Relaxed surfaces of Ba3SrRe2O9 (P-3m1)

Miller indices refer to the conventional cell with roughly a = 6.0 Å, c = 7.4 Å. A slab's termination, or an adsorbate's site, needn't be the most stable one. Unless it was free, the lattice is the bulk crystal's, which may come from another functional.

A (01-12) slab (12 Ba, 36 O, 8 Re and 4 Sr atoms), relaxed in RPBE:
60
Lattice="5.9642 0 0 0 12.772 0 0 0 27.9478" pbc="T T F"
O 1.755 1.66 7.738
O 1.919 11.672 7.985
Re 2.753 0.394 8.501
O 3.028 6.819 8.84
Ba 5.857 6.989 8.786
O 4.433 12.458 8.81
Sr 0.048 10.649 9.305
Ba 2.822 4.321 9.477
O 5.908 4.517 9.467
O 3.207 1.668 9.877
Ba 5.841 1.856 9.983
O 1.551 8.854 10.097
O 4.361 8.921 10.102
Re 2.969 7.641 10.589
O 1.482 6.304 11.105
O 4.474 6.363 11.135
Re 5.922 5 11.465
Ba 3.032 11.017 11.611
O 1.289 3.604 11.713
O 0.035 11.139 11.695
O 4.528 3.695 11.751
Sr 2.95 1.924 12.325
Ba 0.007 8.41 12.513
O 2.954 8.415 12.507
O 1.363 0.32 13.11
O 4.592 0.309 13.066
O 0.001 5.424 13.345
Ba 2.959 5.537 13.511
Re 0.003 11.818 13.52
O 4.476 10.445 13.958
O 1.494 10.459 13.989
Ba 5.941 2.595 14.437
Re 2.985 9.086 14.427
O 2.983 2.709 14.602
O 4.345 7.812 14.837
O 1.61 7.824 14.882
Ba 2.989 12.495 15.435
O 5.937 12.49 15.441
Sr 5.932 6.209 15.623
O 1.546 4.437 16.197
O 4.271 4.528 16.235
O 3.017 9.765 16.252
Ba 0.05 9.888 16.336
Re 2.94 3.133 16.483
O 1.492 1.769 16.813
O 4.464 1.828 16.843
Re 5.951 0.491 17.359
O 1.379 11.983 17.846
O 4.533 12.05 17.85
Ba 2.858 6.276 17.965
O 0.225 6.464 18.071
O 2.926 3.615 18.481
Ba 5.804 3.812 18.47
Sr 3.03 10.255 18.642
O 0.045 1.314 19.108
O 1.451 8.447 19.138
Ba 2.875 1.143 19.162
Re 5.735 7.738 19.447
O 4.901 9.232 19.962
O 4.737 6.473 20.21

A (01-12) slab with O added as an adsorbate (12 Ba, 37 O, 8 Re and 4 Sr atoms), relaxed in RPBE with the first 44 atoms held:
61
Lattice="5.9642 0 0 0 12.772 0 0 0 27.9478" pbc="T T F"
O 1.755 1.66 6.488
O 1.919 11.672 6.735
Re 2.753 0.394 7.251
Ba 5.857 6.989 7.536
O 3.028 6.819 7.59
O 4.433 12.458 7.56
Sr 0.048 10.649 8.055
Ba 2.822 4.321 8.227
O 5.908 4.517 8.217
O 3.207 1.668 8.627
Ba 5.841 1.856 8.733
O 1.551 8.854 8.847
O 4.361 8.921 8.852
Re 2.969 7.641 9.339
O 1.482 6.304 9.855
O 4.474 6.363 9.885
Re 5.922 5 10.215
Ba 3.032 11.017 10.361
O 0.035 11.139 10.445
O 1.289 3.604 10.463
O 4.528 3.695 10.501
Sr 2.95 1.924 11.075
Ba 0.007 8.41 11.263
O 2.954 8.415 11.257
O 4.592 0.309 11.816
O 1.363 0.32 11.86
O 0.001 5.424 12.095
Ba 2.959 5.537 12.261
Re 0.003 11.818 12.27
O 4.476 10.445 12.708
O 1.494 10.459 12.739
Ba 5.941 2.595 13.187
Re 2.985 9.086 13.177
O 2.983 2.709 13.352
O 1.61 7.824 13.632
O 4.345 7.812 13.587
Ba 2.989 12.495 14.185
O 5.937 12.49 14.191
Sr 5.932 6.209 14.373
O 1.546 4.437 14.947
O 4.271 4.528 14.985
O 3.017 9.765 15.002
Ba 0.05 9.888 15.086
Re 2.94 3.133 15.233
O 1.485 1.754 15.527
O 4.459 1.795 15.551
Re 5.952 0.474 16.095
Ba 2.951 6.475 16.552
O 1.388 11.987 16.604
O 4.548 12.02 16.629
O 2.938 3.468 17.161
O 4.718 8.384 17.19
Ba 5.894 3.819 17.343
O 1.266 8.426 17.299
Sr 3.003 10.18 17.311
O 0.025 1.306 17.842
Ba 2.921 1.076 17.91
O 1.183 6.075 18.281
O 4.675 6.119 18.349
Re 5.937 7.474 18.332
O 5.924 8.219 19.89

A (01-12) slab with O added as an adsorbate (12 Ba, 37 O, 8 Re and 4 Sr atoms), relaxed in RPBE with the first 44 atoms held:
61
Lattice="5.9642 0 0 0 12.772 0 0 0 27.9478" pbc="T T F"
O 1.755 1.66 6.488
O 1.919 11.672 6.735
Re 2.753 0.394 7.251
Ba 5.857 6.989 7.536
O 3.028 6.819 7.59
O 4.433 12.458 7.56
Sr 0.048 10.649 8.055
Ba 2.822 4.321 8.227
O 5.908 4.517 8.217
O 3.207 1.668 8.627
Ba 5.841 1.856 8.733
O 1.551 8.854 8.847
O 4.361 8.921 8.852
Re 2.969 7.641 9.339
O 1.482 6.304 9.855
O 4.474 6.363 9.885
Re 5.922 5 10.215
Ba 3.032 11.017 10.361
O 0.035 11.139 10.445
O 1.289 3.604 10.463
O 4.528 3.695 10.501
Sr 2.95 1.924 11.075
Ba 0.007 8.41 11.263
O 2.954 8.415 11.257
O 4.592 0.309 11.816
O 1.363 0.32 11.86
O 0.001 5.424 12.095
Ba 2.959 5.537 12.261
Re 0.003 11.818 12.27
O 4.476 10.445 12.708
O 1.494 10.459 12.739
Ba 5.941 2.595 13.187
Re 2.985 9.086 13.177
O 2.983 2.709 13.352
O 1.61 7.824 13.632
O 4.345 7.812 13.587
Ba 2.989 12.495 14.185
O 5.937 12.49 14.191
Sr 5.932 6.209 14.373
O 1.546 4.437 14.947
O 4.271 4.528 14.985
O 3.017 9.765 15.002
Ba 0.05 9.888 15.086
Re 2.94 3.133 15.233
O 1.493 1.778 15.566
O 4.462 1.819 15.577
Re 0 0.496 16.109
O 1.394 12.007 16.596
O 4.546 12.064 16.607
Ba 2.941 6.261 16.705
O 5.471 6.481 16.863
O 2.947 3.583 17.211
Ba 0.033 3.82 17.263
Sr 3.105 10.276 17.345
O 5.06 8.841 17.513
Ba 2.968 1.152 17.921
O 0.02 1.303 17.862
O 1.652 8.486 18.142
Re 0.134 7.521 18.362
O 1.095 5.965 18.66
O 5.277 7.585 19.884

A (01-12) slab with Cl added as an adsorbate (12 Ba, 1 Cl, 36 O, 8 Re and 4 Sr atoms), relaxed in RPBE with the first 44 atoms held:
61
Lattice="5.9642 0 0 0 12.772 0 0 0 27.9478" pbc="T T F"
O 1.755 1.66 6.488
O 1.919 11.672 6.735
Re 2.753 0.394 7.251
Ba 5.857 6.989 7.536
O 3.028 6.819 7.59
O 4.433 12.458 7.56
Sr 0.048 10.649 8.055
Ba 2.822 4.321 8.227
O 5.908 4.517 8.217
O 3.207 1.668 8.627
Ba 5.841 1.856 8.733
O 1.551 8.854 8.847
O 4.361 8.921 8.852
Re 2.969 7.641 9.339
O 1.482 6.304 9.855
O 4.474 6.363 9.885
Re 5.922 5 10.215
Ba 3.032 11.017 10.361
O 0.035 11.139 10.445
O 1.289 3.604 10.463
O 4.528 3.695 10.501
Sr 2.95 1.924 11.075
Ba 0.007 8.41 11.263
O 2.954 8.415 11.257
O 4.592 0.309 11.816
O 1.363 0.32 11.86
O 0.001 5.424 12.095
Ba 2.959 5.537 12.261
Re 0.003 11.818 12.27
O 4.476 10.445 12.708
O 1.494 10.459 12.739
Ba 5.941 2.595 13.187
Re 2.985 9.086 13.177
O 2.983 2.709 13.352
O 1.61 7.824 13.632
O 4.345 7.812 13.587
Ba 2.989 12.495 14.185
O 5.937 12.49 14.191
Sr 5.932 6.209 14.373
O 1.546 4.437 14.947
O 4.271 4.528 14.985
O 3.017 9.765 15.002
Ba 0.05 9.888 15.086
Re 2.94 3.133 15.233
O 1.476 1.765 15.519
O 4.465 1.793 15.524
Re 5.951 0.44 16.08
O 1.377 11.985 16.529
O 4.564 12.007 16.55
Ba 2.959 6.289 16.787
O 4.685 8.303 16.992
O 2.971 3.497 17.149
Ba 5.917 3.709 17.222
O 1.317 8.317 17.298
Sr 3.027 10.125 17.515
O 0.019 1.262 17.788
Ba 2.913 0.954 18.113
Re 5.869 7.389 18.125
O 0.913 5.882 18.356
O 4.773 7.283 19.471
Cl 2.969 11.484 20.027

A (01-12) slab with Cl added as an adsorbate (12 Ba, 1 Cl, 36 O, 8 Re and 4 Sr atoms), relaxed in RPBE with the first 44 atoms held:
61
Lattice="5.9642 0 0 0 12.772 0 0 0 27.9478" pbc="T T F"
O 1.755 1.66 6.488
O 1.919 11.672 6.735
Re 2.753 0.394 7.251
Ba 5.857 6.989 7.536
O 3.028 6.819 7.59
O 4.433 12.458 7.56
Sr 0.048 10.649 8.055
Ba 2.822 4.321 8.227
O 5.908 4.517 8.217
O 3.207 1.668 8.627
Ba 5.841 1.856 8.733
O 1.551 8.854 8.847
O 4.361 8.921 8.852
Re 2.969 7.641 9.339
O 1.482 6.304 9.855
O 4.474 6.363 9.885
Re 5.922 5 10.215
Ba 3.032 11.017 10.361
O 0.035 11.139 10.445
O 1.289 3.604 10.463
O 4.528 3.695 10.501
Sr 2.95 1.924 11.075
Ba 0.007 8.41 11.263
O 2.954 8.415 11.257
O 4.592 0.309 11.816
O 1.363 0.32 11.86
O 0.001 5.424 12.095
Ba 2.959 5.537 12.261
Re 0.003 11.818 12.27
O 4.476 10.445 12.708
O 1.494 10.459 12.739
Ba 5.941 2.595 13.187
Re 2.985 9.086 13.177
O 2.983 2.709 13.352
O 1.61 7.824 13.632
O 4.345 7.812 13.587
Ba 2.989 12.495 14.185
O 5.937 12.49 14.191
Sr 5.932 6.209 14.373
O 1.546 4.437 14.947
O 4.271 4.528 14.985
O 3.017 9.765 15.002
Ba 0.05 9.888 15.086
Re 2.94 3.133 15.233
O 4.436 1.747 15.441
O 1.499 1.75 15.525
Re 5.91 0.515 16.088
O 1.311 11.989 16.618
O 4.526 12.031 16.615
Ba 2.953 6.18 16.7
O 3.135 3.463 17.107
O 4.708 8.382 17.188
Sr 3.01 10.2 17.308
O 1.353 8.353 17.718
O 5.893 1.41 17.761
Ba 2.778 1.099 17.954
Re 5.872 7.272 18.092
O 0.932 5.748 18.152
Ba 5.505 3.746 18.997
O 4.566 6.439 19.021
Cl 2.627 2.832 20.471

A (01-12) slab (12 Ba, 36 O, 8 Re and 4 Sr atoms), relaxed in RPBE with the first 44 atoms held:
60
Lattice="5.9642 0 0 0 12.772 0 0 0 27.9478" pbc="T T F"
O 1.755 1.66 6.488
O 1.919 11.672 6.735
Re 2.753 0.394 7.251
Ba 5.857 6.989 7.536
O 3.028 6.819 7.59
O 4.433 12.458 7.56
Sr 0.048 10.649 8.055
Ba 2.822 4.321 8.227
O 5.908 4.517 8.217
O 3.207 1.668 8.627
Ba 5.841 1.856 8.733
O 1.551 8.854 8.847
O 4.361 8.921 8.852
Re 2.969 7.641 9.339
O 1.482 6.304 9.855
O 4.474 6.363 9.885
Re 5.922 5 10.215
Ba 3.032 11.017 10.361
O 0.035 11.139 10.445
O 1.289 3.604 10.463
O 4.528 3.695 10.501
Sr 2.95 1.924 11.075
Ba 0.007 8.41 11.263
O 2.954 8.415 11.257
O 4.592 0.309 11.816
O 1.363 0.32 11.86
O 0.001 5.424 12.095
Ba 2.959 5.537 12.261
Re 0.003 11.818 12.27
O 4.476 10.445 12.708
O 1.494 10.459 12.739
Ba 5.941 2.595 13.187
Re 2.985 9.086 13.177
O 2.983 2.709 13.352
O 1.61 7.824 13.632
O 4.345 7.812 13.587
Ba 2.989 12.495 14.185
O 5.937 12.49 14.191
Sr 5.932 6.209 14.373
O 1.546 4.437 14.947
O 4.271 4.528 14.985
O 3.017 9.765 15.002
Ba 0.05 9.888 15.086
Re 2.94 3.133 15.233
O 1.478 1.762 15.563
O 4.455 1.791 15.573
Re 5.949 0.454 16.102
O 1.387 11.967 16.604
O 4.542 11.993 16.623
Ba 2.959 6.253 16.81
O 4.639 8.332 17.146
O 2.965 3.533 17.212
Ba 5.94 3.701 17.22
O 1.286 8.292 17.236
Sr 2.987 10.148 17.3
Ba 2.95 1.078 17.903
O 0.011 1.266 17.871
Re 5.887 7.457 18.236
O 0.888 5.922 18.44
O 4.975 7.537 19.719

A (01-12) slab with N added as an adsorbate (12 Ba, 1 N, 36 O, 8 Re and 4 Sr atoms), relaxed in RPBE with the first 44 atoms held:
61
Lattice="5.9642 0 0 0 12.772 0 0 0 27.9478" pbc="T T F"
O 1.755 1.66 6.488
O 1.919 11.672 6.735
Re 2.753 0.394 7.251
Ba 5.857 6.989 7.536
O 3.028 6.819 7.59
O 4.433 12.458 7.56
Sr 0.048 10.649 8.055
Ba 2.822 4.321 8.227
O 5.908 4.517 8.217
O 3.207 1.668 8.627
Ba 5.841 1.856 8.733
O 1.551 8.854 8.847
O 4.361 8.921 8.852
Re 2.969 7.641 9.339
O 1.482 6.304 9.855
O 4.474 6.363 9.885
Re 5.922 5 10.215
Ba 3.032 11.017 10.361
O 0.035 11.139 10.445
O 1.289 3.604 10.463
O 4.528 3.695 10.501
Sr 2.95 1.924 11.075
Ba 0.007 8.41 11.263
O 2.954 8.415 11.257
O 4.592 0.309 11.816
O 1.363 0.32 11.86
O 0.001 5.424 12.095
Ba 2.959 5.537 12.261
Re 0.003 11.818 12.27
O 4.476 10.445 12.708
O 1.494 10.459 12.739
Ba 5.941 2.595 13.187
Re 2.985 9.086 13.177
O 2.983 2.709 13.352
O 1.61 7.824 13.632
O 4.345 7.812 13.587
Ba 2.989 12.495 14.185
O 5.937 12.49 14.191
Sr 5.932 6.209 14.373
O 1.546 4.437 14.947
O 4.271 4.528 14.985
O 3.017 9.765 15.002
Ba 0.05 9.888 15.086
Re 2.94 3.133 15.233
O 1.485 1.747 15.493
O 4.455 1.785 15.515
Re 5.95 0.482 16.093
Ba 2.952 6.545 16.512
O 1.383 12.023 16.598
O 4.55 12.045 16.619
O 4.694 8.425 17.022
O 2.933 3.401 17.132
O 1.291 8.475 17.127
Sr 3.024 10.098 17.392
Ba 5.926 3.964 17.509
O 0.013 1.326 17.8
Ba 2.936 1.037 17.919
O 4.667 6.103 18.227
Re 5.947 7.502 18.198
O 1.247 6.1 18.26
N 5.892 8.289 19.7

A (01-12) slab with N added as an adsorbate (12 Ba, 1 N, 36 O, 8 Re and 4 Sr atoms), relaxed in RPBE with the first 44 atoms held:
61
Lattice="5.9642 0 0 0 12.772 0 0 0 27.9478" pbc="T T F"
O 1.755 1.66 6.488
O 1.919 11.672 6.735
Re 2.753 0.394 7.251
Ba 5.857 6.989 7.536
O 3.028 6.819 7.59
O 4.433 12.458 7.56
Sr 0.048 10.649 8.055
Ba 2.822 4.321 8.227
O 5.908 4.517 8.217
O 3.207 1.668 8.627
Ba 5.841 1.856 8.733
O 1.551 8.854 8.847
O 4.361 8.921 8.852
Re 2.969 7.641 9.339
O 1.482 6.304 9.855
O 4.474 6.363 9.885
Re 5.922 5 10.215
Ba 3.032 11.017 10.361
O 0.035 11.139 10.445
O 1.289 3.604 10.463
O 4.528 3.695 10.501
Sr 2.95 1.924 11.075
Ba 0.007 8.41 11.263
O 2.954 8.415 11.257
O 4.592 0.309 11.816
O 1.363 0.32 11.86
O 0.001 5.424 12.095
Ba 2.959 5.537 12.261
Re 0.003 11.818 12.27
O 4.476 10.445 12.708
O 1.494 10.459 12.739
Ba 5.941 2.595 13.187
Re 2.985 9.086 13.177
O 2.983 2.709 13.352
O 1.61 7.824 13.632
O 4.345 7.812 13.587
Ba 2.989 12.495 14.185
O 5.937 12.49 14.191
Sr 5.932 6.209 14.373
O 1.546 4.437 14.947
O 4.271 4.528 14.985
O 3.017 9.765 15.002
Ba 0.05 9.888 15.086
Re 2.94 3.133 15.233
O 1.48 1.779 15.519
O 4.445 1.784 15.524
Re 0.013 0.495 16.09
Ba 3.035 6.675 16.494
O 4.582 12.049 16.6
O 1.422 12.075 16.589
O 5.426 6.202 16.941
O 4.757 8.586 17.018
O 2.934 3.441 17.157
Sr 3.193 10.215 17.431
Ba 0.268 3.912 17.465
O 1.402 8.666 17.535
O 5.923 1.312 17.815
Ba 3.091 1.081 17.923
Re 0.152 7.485 18.208
N 1.258 6.222 18.734
O 5.25 7.939 19.661

A (01-12) slab (12 Ba, 36 O, 8 Re and 4 Sr atoms), relaxed in RPBE with the first 44 atoms held:
60
Lattice="5.9642 0 0 0 12.772 0 0 0 27.9478" pbc="T T F"
O 1.755 1.66 6.488
O 1.919 11.672 6.735
Re 2.753 0.394 7.251
Ba 5.857 6.989 7.536
O 3.028 6.819 7.59
O 4.433 12.458 7.56
Sr 0.048 10.649 8.055
Ba 2.822 4.321 8.227
O 5.908 4.517 8.217
O 3.207 1.668 8.627
Ba 5.841 1.856 8.733
O 1.551 8.854 8.847
O 4.361 8.921 8.852
Re 2.969 7.641 9.339
O 1.482 6.304 9.855
O 4.474 6.363 9.885
Re 5.922 5 10.215
Ba 3.032 11.017 10.361
O 0.035 11.139 10.445
O 1.289 3.604 10.463
O 4.528 3.695 10.501
Sr 2.95 1.924 11.075
Ba 0.007 8.41 11.263
O 2.954 8.415 11.257
O 4.592 0.309 11.816
O 1.363 0.32 11.86
O 0.001 5.424 12.095
Ba 2.959 5.537 12.261
Re 0.003 11.818 12.27
O 4.476 10.445 12.708
O 1.494 10.459 12.739
Ba 5.941 2.595 13.187
Re 2.985 9.086 13.177
O 2.983 2.709 13.352
O 1.61 7.824 13.632
O 4.345 7.812 13.587
Ba 2.989 12.495 14.185
O 5.937 12.49 14.191
Sr 5.932 6.209 14.373
O 1.546 4.437 14.947
O 4.271 4.528 14.985
O 3.017 9.765 15.002
Ba 0.05 9.888 15.086
Re 2.94 3.133 15.233
O 1.485 1.755 15.55
O 4.459 1.8 15.589
Re 5.956 0.454 16.103
O 1.396 11.967 16.599
O 4.552 11.994 16.625
Ba 2.971 6.26 16.805
O 2.89 3.538 17.213
Ba 5.924 3.699 17.215
O 4.685 8.28 17.192
O 1.336 8.352 17.209
Sr 3.018 10.149 17.3
Ba 2.933 1.08 17.903
O 0.025 1.263 17.87
Re 0.054 7.462 18.246
O 5.042 5.929 18.429
O 0.902 7.546 19.765

A (01-12) slab (12 Ba, 36 O, 8 Re and 4 Sr atoms), relaxed in r2SCAN:
60
Lattice="5.9573 0 0 0 12.6148 0 0 0 27.6128" pbc="T T F"
O 2.018 1.963 7.866
Re 2.864 0.721 8.785
O 2.983 6.787 8.796
Ba 5.843 6.916 8.826
O 1.564 12.098 8.944
O 4.243 12.163 9.077
Sr 5.883 10.4 9.242
Ba 2.736 4.257 9.404
O 5.943 4.529 9.497
O 3.772 1.974 9.768
O 1.524 8.764 10.013
O 4.33 8.789 10.067
Re 2.923 7.54 10.498
Ba 0.029 1.19 10.56
O 1.456 6.221 10.979
O 4.393 6.235 11.058
Re 5.878 4.821 11.387
Ba 2.923 10.85 11.444
O 0.018 10.965 11.541
O 1.307 3.46 11.656
O 4.576 3.609 11.878
Sr 2.966 1.876 12.187
O 2.9 8.234 12.365
Ba 5.922 8.223 12.443
O 4.583 0.286 12.809
O 1.337 0.309 12.887
O 0.153 5.46 13.164
Ba 2.923 5.415 13.329
Re 5.928 11.617 13.341
O 1.451 10.287 13.839
O 4.43 10.277 13.779
Ba 5.902 2.534 14.288
Re 2.95 8.947 14.276
O 3.132 2.489 14.453
O 4.316 7.64 14.731
O 1.605 7.663 14.808
Ba 2.943 12.341 15.174
O 5.879 12.33 15.252
Sr 5.945 6.073 15.43
O 1.598 4.341 15.739
O 4.286 4.489 15.961
O 2.996 9.598 16.077
Re 2.899 3.128 16.23
Ba 5.902 9.714 16.173
O 1.414 1.714 16.559
O 4.434 1.728 16.638
Re 5.902 0.409 17.119
Ba 3.008 6.759 17.058
O 1.351 11.775 17.55
O 4.502 11.8 17.605
O 0.793 5.976 17.849
O 2.964 3.42 18.12
Ba 5.715 3.692 18.214
Sr 2.905 10.164 18.376
O 1.264 8.402 18.54
O 4.542 8.466 18.674
Ba 2.865 1.033 18.792
O 0.004 1.162 18.821
Re 5.843 7.228 18.832
O 4.997 5.986 19.751

A (01-12) slab (12 Ba, 36 O, 8 Re and 4 Sr atoms, net moment 1 μB), relaxed in r2SCAN with the first 21 atoms held:
60
Lattice="5.9573 0 0 0 12.6148 0 0 0 27.2228" pbc="T T F"
O 0 11.038 11.646
O 1.35 3.508 11.685
O 4.607 3.508 11.685
Sr 2.979 1.915 12.33
Ba 0 8.222 12.33
O 2.979 8.222 12.33
O 1.35 0.322 12.975
O 4.607 0.322 12.975
O 0 5.407 13.013
Ba 2.979 5.407 13.279
Re 0 11.644 13.416
O 1.489 10.278 13.806
O 4.468 10.278 13.806
Re 2.979 8.912 14.196
Ba 0 2.535 14.334
O 2.979 2.534 14.6
O 1.629 7.619 14.638
O 4.329 7.619 14.638
Sr 0 6.026 15.283
O 0 12.334 15.283
Ba 2.979 12.334 15.283
O 3.449 0.506 6.942
O 1.606 1.893 8.399
Re 2.916 0.626 8.562
O 2.905 6.807 8.739
Ba 5.904 6.949 8.735
O 1.67 12.066 9.216
Sr 5.895 10.455 9.268
O 4.222 12.086 9.344
Ba 2.76 4.192 9.378
O 0.037 4.553 9.374
O 3.65 1.833 9.775
O 1.538 8.786 10.027
O 4.371 8.756 10.019
Re 2.942 7.529 10.441
Ba 0.026 1.269 10.474
O 4.38 6.175 10.923
O 1.455 6.229 10.957
Re 5.886 4.784 11.256
Ba 2.973 10.897 11.419
O 4.344 4.418 15.966
O 1.625 4.505 16.002
O 3.004 9.496 16.051
Ba 0.068 9.708 16.08
Re 3.012 3.146 16.382
O 1.511 1.754 16.676
O 4.517 1.761 16.737
Ba 2.927 6.665 16.964
Re 0.034 0.396 17.205
O 1.465 11.761 17.622
O 4.591 11.768 17.641
O 5.359 6.24 17.977
Ba 0.051 3.671 18.142
O 2.88 3.513 18.272
O 1.363 8.371 18.443
Sr 3.067 10.087 18.37
Ba 2.993 1.021 18.887
O 0.09 1.17 18.916
Re 5.68 7.77 18.912
O 4.459 8.584 19.887

A (10-11) slab (18 Ba, 54 O, 12 Re and 6 Sr atoms, net moment 0.1 μB), relaxed in r2SCAN with the first 30 atoms held:
90
Lattice="9.4693 0 0 -3.6179 11.1756 0 0 0 27.7091" pbc="T T F"
O 4.752 0.15 12.094
Sr -0.887 2.943 12.094
O 3.848 2.943 12.094
O 2.943 5.737 12.094
Sr -2.696 8.531 12.094
O 2.039 8.531 12.094
O 6.416 2.279 12.783
Ba 5.746 5.128 12.768
O 4.607 7.867 12.783
Ba 3.937 10.716 12.768
Re 4.692 1.723 13.42
Re 2.883 7.311 13.42
O 0.241 1.653 13.706
O -0.77 4.681 13.699
O -1.568 7.241 13.706
O -2.579 10.268 13.699
O 2.878 1.131 14.192
Ba 1.974 3.925 14.192
O 1.069 6.719 14.192
Ba 0.165 9.512 14.192
O 5.515 0.608 14.677
O 4.718 3.169 14.684
O 3.706 6.196 14.677
O 2.909 8.757 14.684
Re 1.064 0.539 14.963
Re -0.745 6.127 14.963
Ba 7.671 2.721 15.615
O 7 5.57 15.6
Ba 5.862 8.309 15.615
O 5.191 11.158 15.6
Sr 2.829 1.031 7.958
Sr 1.023 6.619 7.955
O 7.527 1.076 8.233
O 6.619 3.888 8.163
O 5.721 6.666 8.234
O 4.808 9.477 8.161
O 0.682 0.371 8.469
O -1.123 5.959 8.467
Ba -0.32 3.09 8.773
Ba -2.126 8.679 8.775
Re 6.563 5.357 9.177
Re 4.752 10.944 9.178
O 3.016 2.693 9.464
O 2.163 5.339 9.458
O 1.207 8.279 9.464
O 0.352 10.926 9.457
Ba 5.721 1.985 10.047
Ba 3.914 7.571 10.047
O 4.872 4.801 10.091
O 3.06 10.388 10.089
O 7.576 4.304 10.525
O 5.763 9.889 10.525
O 8.604 1.161 10.573
O 6.799 6.751 10.573
Re 3 4.176 10.722
Re 1.19 9.765 10.722
O 1.271 3.612 11.322
O -0.537 9.199 11.322
Ba 1.873 0.727 11.437
Ba 0.07 6.313 11.426
O 0.949 2.137 16.311
O 0.113 4.93 16.268
O -0.829 7.716 16.318
O -1.694 10.484 16.267
Sr 3.04 10.458 16.328
Sr 4.838 4.907 16.392
Ba 3.577 1.46 16.982
O 2.686 4.196 17.148
Ba 1.845 7.065 17.118
O 0.886 9.873 17.098
O 4.654 7.049 17.617
Re 0.832 3.705 17.655
Re -0.928 9.298 17.654
O 6.898 0.934 18.179
O 8.339 3.229 18.183
O -2.813 8.716 18.173
Ba 0.214 0.42 18.502
Ba -1.6 6.078 18.472
O 5.868 4.344 18.732
Re 6.497 2.627 18.752
O -0.911 10.794 18.82
O 1.587 2.559 18.935
O 0.883 5.169 18.86
O -0.139 8.214 18.915
Re 4.718 8.401 18.902
O 2.951 8.095 19.318
O 4.861 2.027 19.438
Ba 3.295 4.241 19.739
Ba 1.49 10.296 19.707
O 4.925 9.778 19.989

A (0001) slab (12 Ba, 36 O, 8 Re and 4 Sr atoms), relaxed in r2SCAN with the first 20 atoms held:
60
Lattice="5.9573 0 0 0 10.1239 0 0 0 29.2529" pbc="T T F"
O 1.629 0.735 12.54
O 4.329 0.735 12.54
O 2.979 3.052 12.511
O 1.35 5.797 12.54
O 4.607 5.797 12.54
O 0 8.114 12.511
Ba 0 3.207 12.727
Ba 2.979 8.269 12.727
Sr 2.979 4.88 13.993
Sr 0 9.942 13.993
Ba 2.979 1.49 15.26
Ba 0 6.552 15.26
O 1.35 3.962 15.447
O 4.607 3.962 15.447
O 1.629 9.024 15.447
O 4.329 9.024 15.447
O 0 1.645 15.475
O 2.979 6.707 15.475
Re 0 3.17 16.56
Re 2.979 8.232 16.56
Ba 2.979 1.514 8.04
Ba 0 6.576 8.04
O 0 1.642 8.169
O 1.346 3.98 8.168
O 4.611 3.98 8.168
O 2.979 6.704 8.169
O 1.633 9.042 8.168
O 4.325 9.042 8.168
Re 0 3.19 9.103
Re 2.979 8.252 9.103
O 1.472 2.345 10.29
O 4.485 2.345 10.29
O 0 4.817 10.317
Ba 2.979 4.872 10.271
O 1.506 7.407 10.29
O 4.451 7.407 10.29
Ba 0 9.934 10.271
O 2.979 9.879 10.317
Re 2.979 1.494 11.45
Re 0 6.556 11.45
O 1.498 2.307 17.707
O 4.459 2.307 17.707
O 0 4.843 17.7
Ba 2.979 4.829 17.661
O 1.48 7.369 17.707
O 4.477 7.369 17.707
Ba 0 9.891 17.661
O 2.979 9.905 17.7
Re 2.979 1.443 18.872
Re 0 6.505 18.872
Ba 0 3.117 19.815
Ba 2.979 8.179 19.815
O 1.581 0.617 19.945
O 4.376 0.617 19.945
O 2.979 3.016 19.946
O 1.398 5.679 19.945
O 4.56 5.679 19.945
O 0 8.078 19.946
Sr 2.979 4.82 21.389
Sr 0 9.882 21.389
